Relaxed surfaces of Cr2Te4O11 (P21)

Miller indices refer to the conventional cell with roughly a = 7.0 Å, b = 7.6 Å, c = 9.8 Å, beta = 99.8°. A slab's termination, or an adsorbate's site, needn't be the most stable one. Unless it was free, the lattice is the bulk crystal's, which may come from another functional.

A (101) slab (16 Cr, 88 O and 32 Te atoms), relaxed in r2SCAN with the first 56 atoms held:
136
Lattice="7.585 0 0 0 25.8997 0 0 0 25.4589" pbc="T T F"
O 1.089 10.55 10.682
O 1.089 23.499 10.682
Te 1.109 4.882 10.89
Te 1.109 17.832 10.89
O 7.547 3.342 10.999
O 6.655 6.399 10.985
O 7.547 16.292 10.999
O 6.655 19.348 10.985
O 2.72 3.967 11.338
O 1.393 7.828 11.281
O 2.72 16.916 11.338
O 1.393 20.778 11.281
O 4.873 2.597 11.475
O 4.873 15.547 11.475
O 6.175 11.564 11.571
O 6.175 24.514 11.571
O 0.932 0.13 11.841
Te 6.603 1.871 11.809
O 0.932 13.08 11.841
Te 6.603 14.82 11.809
O 6.445 8.846 12.228
O 6.445 21.795 12.228
Te 2.74 0.134 12.361
Te 2.74 13.084 12.361
Cr 7.561 7.262 12.504
Cr 7.561 20.212 12.504
O 0.937 5.53 12.627
O 0.937 18.48 12.627
O 4.73 5.108 12.831
O 4.73 18.058 12.831
Cr 3.769 3.376 12.954
Cr 3.769 16.325 12.954
Te 6.532 10.504 13.097
Te 6.532 23.453 13.097
O 2.652 1.792 13.231
O 2.652 14.742 13.231
O 4.724 10.507 13.618
O 4.724 23.457 13.618
Te 2.811 8.767 13.65
Te 2.811 21.717 13.65
O 2.382 12.023 13.888
O 2.382 24.973 13.888
O 1.08 8.041 13.984
O 1.08 20.99 13.984
O 6.513 6.671 14.121
O 6.513 19.621 14.121
O 5.185 2.81 14.178
O 5.185 15.759 14.178
O 2.862 4.239 14.474
O 3.754 7.295 14.46
O 2.862 17.189 14.474
O 3.754 20.245 14.46
Te 4.901 5.755 14.569
Te 4.901 18.705 14.569
O 4.882 0.088 14.777
O 4.882 13.038 14.777
Te 3.397 4.458 7.135
Te 3.393 17.409 7.134
O 3.69 6.317 7.287
O 3.69 19.267 7.285
O 4.439 9.819 7.667
O 4.439 22.769 7.667
O 4.679 16.311 7.948
O 4.682 3.361 7.95
Cr 3.799 8.074 8.039
O 4.072 12.542 8.01
Cr 3.798 21.024 8.039
O 4.073 25.491 8.012
Te 2.554 0.771 8.221
Te 2.551 13.721 8.22
O 2.33 4.077 8.647
O 2.329 17.029 8.648
O 2.156 8.608 8.699
O 2.155 21.559 8.698
O 6.487 11.301 8.891
O 1.36 12.541 8.929
O 6.488 24.249 8.891
O 1.362 25.492 8.93
Te 4.673 11.019 9.085
Te 4.675 23.968 9.086
O 4.978 7.903 9.424
O 4.977 20.851 9.422
O 3.077 1.608 9.785
Cr 3.831 3.409 9.812
O 4.581 5.179 9.805
O 3.076 14.558 9.784
Cr 3.83 16.359 9.812
O 4.583 18.127 9.805
Te 0.71 8.91 9.869
Te 0.71 21.86 9.869
O 6.581 0.907 10.237
O 6.58 13.857 10.237
Cr 7.578 12.165 10.33
Cr 7.579 25.114 10.33
Te 4.801 6.656 10.868
Te 4.801 19.604 10.868
Te 1.008 3.983 14.591
Te 1.008 16.932 14.591
Cr 3.786 11.423 15.129
Cr 3.786 24.373 15.129
O 2.788 9.73 15.222
O 2.788 22.68 15.222
Te 4.502 1.727 15.59
Cr 0.038 7.229 15.647
Te 4.503 14.677 15.59
Cr 0.038 20.178 15.646
O 0.79 5.461 15.654
O 6.869 9.029 15.675
O 0.788 18.409 15.654
O 6.87 21.979 15.674
O 1.184 2.736 16.037
O 1.185 15.684 16.035
Te 0.881 12.568 16.374
Te 0.882 25.519 16.373
O 5.153 11.046 16.53
O 5.154 23.995 16.529
O 2.695 12.287 16.568
O 2.696 25.238 16.568
O 5.948 2.029 16.761
O 6.122 6.558 16.81
O 5.949 14.98 16.76
O 6.123 19.51 16.812
Te 6.344 9.867 17.239
Te 6.346 22.816 17.238
Cr 0.006 2.563 17.42
O 0.279 11.046 17.449
Cr 0.007 15.513 17.42
O 0.281 23.996 17.447
O 0.887 7.276 17.511
O 0.889 20.227 17.509
O 0.647 0.818 17.791
O 0.647 13.768 17.792
O 7.482 4.32 18.174
O 7.483 17.27 18.172
Te 7.186 6.178 18.325
Te 7.189 19.129 18.324

A (10-2) slab (16 Cr, 88 O and 32 Te atoms), relaxed in r2SCAN:
136
Lattice="7.585 0 0 0 15.7069 0 0 0 31.3913" pbc="T T F"
O 1.22 5.252 6.904
O 1.633 13.551 7.446
O 2.567 2.879 7.866
O 6.421 4.279 8.042
Te 7.37 5.932 7.952
Te 3.287 14.094 8.109
O 1.408 8.136 8.193
Cr 2.381 4.707 8.277
Te 1.398 1.474 8.353
Te 2.374 9.66 8.425
O 2.894 0.247 8.545
O 1.072 10.916 8.92
O 6.519 12.176 8.861
O 5.577 9.271 8.95
O 4.066 4.967 9.118
Cr 0.778 12.854 9.162
O 0.99 5.34 9.375
O 0.139 14.709 9.404
Te 5.132 3.434 9.489
O 2.76 13.111 9.626
Te 4.926 7.795 9.997
O 1.306 2.072 10.066
O 6.566 6.779 10.07
Te 6.488 10.776 10.098
O 2.971 9.326 10.206
O 4.924 14.465 10.195
O 6.381 1.137 10.63
O 6.493 3.896 10.733
O 4.841 11.449 10.838
Te 6.608 14.998 10.895
O 3.851 3.168 11.103
O 0.212 12.423 11.125
Cr 0.074 5.485 11.181
Cr 3.847 13.214 11.276
Cr 0.025 2.374 11.511
O 5.162 8.723 11.607
O 1.493 6.654 11.731
Cr 3.749 10.136 11.842
O 2.451 14.457 11.834
O 1.152 3.997 11.969
O 2.733 11.833 12.137
Te 3.021 4.247 12.436
O 0.94 0.943 12.514
Te 2.767 0.45 12.628
O 6.595 5.919 12.746
Te 1.037 8.171 12.742
O 2.791 8.814 12.896
Te 1.079 12.472 12.852
O 4.891 13.649 12.853
O 6.483 2.497 13.107
O 4.672 10.433 13.55
O 0.713 10.783 13.564
O 2.914 2.858 13.676
Te 4.902 8.704 14.246
Te 6.62 1.125 14.346
O 4.798 4.589 14.359
Te 6.603 5.108 14.447
O 1.087 7.354 14.428
O 2.666 15.533 14.383
O 6.604 12.466 14.598
Te 4.809 12.959 14.599
O 6.557 9.248 15.026
O 4.949 1.55 15.135
Cr 3.842 3.235 15.401
Cr 7.545 10.96 15.406
O 0.091 2.207 15.514
O 6.214 6.638 15.485
O 5.162 14.592 15.494
O 2.422 4.469 15.906
O 3.883 8.9 15.877
O 1.369 12.222 15.898
Cr 3.752 0.147 15.986
Cr 0.05 7.871 15.991
O 1.156 9.557 16.256
O 2.765 1.859 16.365
Te 1.017 13.854 16.792
O 2.812 14.348 16.793
Te 2.811 5.999 16.944
O 4.88 3.752 16.963
O 1.006 6.517 17.032
Te 2.828 9.982 17.045
O 6.459 11.281 17.008
Te 1.11 2.402 17.145
O 6.707 8.249 17.715
O 4.506 0.324 17.827
O 0.879 0.674 17.842
O 2.691 8.61 18.284
O 6.584 2.293 18.495
O 1.098 13.165 18.538
Te 4.872 14.341 18.54
Te 4.83 2.935 18.649
O 2.802 5.188 18.645
Te 6.56 10.656 18.763
O 4.733 10.164 18.877
Te 6.814 6.859 18.955
O 6.526 14.98 19.254
O 4.944 7.11 19.423
Cr 7.541 0.971 19.55
O 6.243 12.357 19.557
O 5.286 4.453 19.66
O 1.37 2.384 19.784
Cr 3.817 8.733 19.88
Cr 0.054 13.599 20.115
Cr 3.867 5.622 20.21
O 0.058 7.939 20.289
O 4.004 14.391 20.267
Te 2.815 11.816 20.496
O 1.048 15.365 20.554
O 2.701 7.211 20.658
O 2.588 9.969 20.761
O 6.763 1.781 21.185
O 1.132 12.348 21.196
Te 2.695 0.331 21.294
O 2.773 4.328 21.321
O 5.099 9.034 21.325
Te 1.134 3.312 21.395
O 6.552 13.703 21.765
Te 1.34 7.673 21.902
O 4.783 5.767 22.016
O 3.932 12.104 21.987
Cr 4.57 13.96 22.229
O 0.274 6.14 22.273
O 1.785 1.836 22.441
O 4.865 0.191 22.471
O 2.727 14.637 22.53
O 6.686 10.86 22.847
Te 6.166 1.447 22.966
Te 5.191 9.633 23.038
Cr 6.173 6.4 23.114
O 5.201 2.971 23.198
O 2.629 6.828 23.35
Te 7.079 12.72 23.282
Te 3.578 5.174 23.44
O 6.36 8.228 23.525
O 5.425 13.263 23.945
O 5.012 5.854 24.488

A (110) slab (16 Cr, 88 O and 32 Te atoms), relaxed in r2SCAN with the first 44 atoms held:
136
Lattice="9.7617 0 0 -2.3599 20.5438 0 0 0 24.559" pbc="T T F"
Cr 4.632 0.594 10.895
O 3.276 8.919 10.864
Cr 3.452 10.866 10.895
O 2.096 19.191 10.864
Te 4.464 4.278 10.985
Te 3.284 14.55 10.985
O 7.807 2.314 11.322
O 6.627 12.586 11.322
O 4.998 2.502 11.43
O 3.818 12.774 11.43
O 0.515 1.161 11.494
O 8.215 8.16 11.501
O -0.665 11.433 11.494
O 7.035 18.432 11.501
Te 0.578 9.968 11.591
Te -0.602 20.24 11.591
Te -0.295 2.85 11.945
Te -1.475 13.122 11.945
O 1.766 4.908 12.096
O 0.586 15.18 12.096
O 6.082 0.341 12.255
O 3.235 0.579 12.304
O 4.902 10.613 12.255
O 2.055 10.851 12.304
Cr 6.456 2.265 12.769
O 6.588 4.205 12.793
Cr 5.276 12.537 12.769
O 5.408 14.477 12.793
Te 5.337 8.883 12.927
Te 4.157 19.155 12.927
Te 1.651 6.413 13.244
Te 0.472 16.685 13.244
O -0.214 6.455 13.34
O 0.044 9.363 13.319
O -1.394 16.727 13.34
O -1.136 19.635 13.319
Cr 8.348 8.009 13.435
Cr 7.168 18.281 13.435
O 6.79 6.824 13.51
O 6.997 9.454 13.517
O 5.61 17.096 13.51
O 5.817 19.726 13.517
O 8.014 2.083 13.942
O 6.834 12.355 13.942
O 6.069 6.066 7.179
O 4.889 16.338 7.179
O 6.428 9.658 7.639
O 5.248 19.93 7.64
Te 6.466 4.32 7.699
Te 5.286 14.592 7.699
Cr 6.461 7.811 7.906
Cr 5.281 18.083 7.906
O 8.221 4.705 8.156
O 7.041 14.977 8.156
O 7.878 2.135 8.254
O 1.409 4.141 8.272
O 6.698 12.407 8.254
O 0.229 14.413 8.272
O 0.839 1.66 8.416
O -0.341 11.932 8.416
Te 2.592 2.333 8.475
Cr -0.284 3.218 8.473
Te 1.412 12.605 8.475
Cr -1.464 13.49 8.473
O 8.022 7.646 8.833
O 6.842 17.918 8.833
Te 7.646 0.501 9.188
Te 6.466 10.772 9.188
O 5.797 0.635 9.329
O 5.245 7.756 9.31
Te 3.372 7.929 9.287
O 4.617 10.907 9.329
O 4.065 18.028 9.31
Te 2.192 18.2 9.287
O 5.622 4.412 9.449
O 4.442 14.683 9.449
O 3.106 0.902 9.627
O 1.926 11.174 9.627
O 3.121 6.186 9.942
O 1.941 16.458 9.942
O 2.913 3.538 10.126
Cr 1.538 5.008 10.118
O 0.417 6.579 10.12
O 1.733 13.81 10.127
Cr 0.359 15.28 10.118
O -0.763 16.851 10.12
O 0.035 3.741 10.282
O -1.145 14.013 10.282
Te 8.326 6.642 10.414
Te 7.146 16.914 10.414
O 5.328 2.146 14.296
O 4.148 12.417 14.296
Te 6.34 5.235 14.45
Te 5.16 15.507 14.45
Te 3.464 2.16 14.453
O 4.479 5.459 14.541
Te 2.284 12.432 14.453
O 3.299 15.731 14.541
O 4.537 8.968 14.568
O 3.357 19.24 14.568
O 1.816 5.253 14.716
O 0.636 15.525 14.716
O 1.885 8.168 14.804
O 0.705 18.44 14.804
O 3.197 0.531 15.295
O 0.404 0.78 15.32
Cr 0.541 9.517 15.276
O 2.017 10.803 15.295
O -0.776 11.051 15.32
Cr -0.639 19.789 15.276
O 8.792 8.192 15.384
O 7.612 18.464 15.384
Te 8.346 1.04 15.49
Te 7.166 11.312 15.49
Te 0.299 3.855 15.838
Te -0.881 14.127 15.838
O 3.502 3.206 15.999
O 8.855 5.331 16.003
O 2.322 13.478 15.999
O 7.675 15.603 16.002
Cr 3.121 5.06 16.059
Cr 1.941 15.332 16.059
Te 2.948 8.55 16.362
Te 1.768 18.822 16.362
O 8.706 2.629 16.629
O 6.719 6.837 16.637
O 7.526 12.901 16.629
O 5.539 17.109 16.637
O 3.149 6.756 16.87
Te 8.493 7.047 16.88
O 1.97 17.028 16.87
Te 7.313 17.319 16.88
O 1.17 8.978 17.027
O -0.01 19.25 17.027
O 1.455 4.427 17.151
O 0.275 14.699 17.151
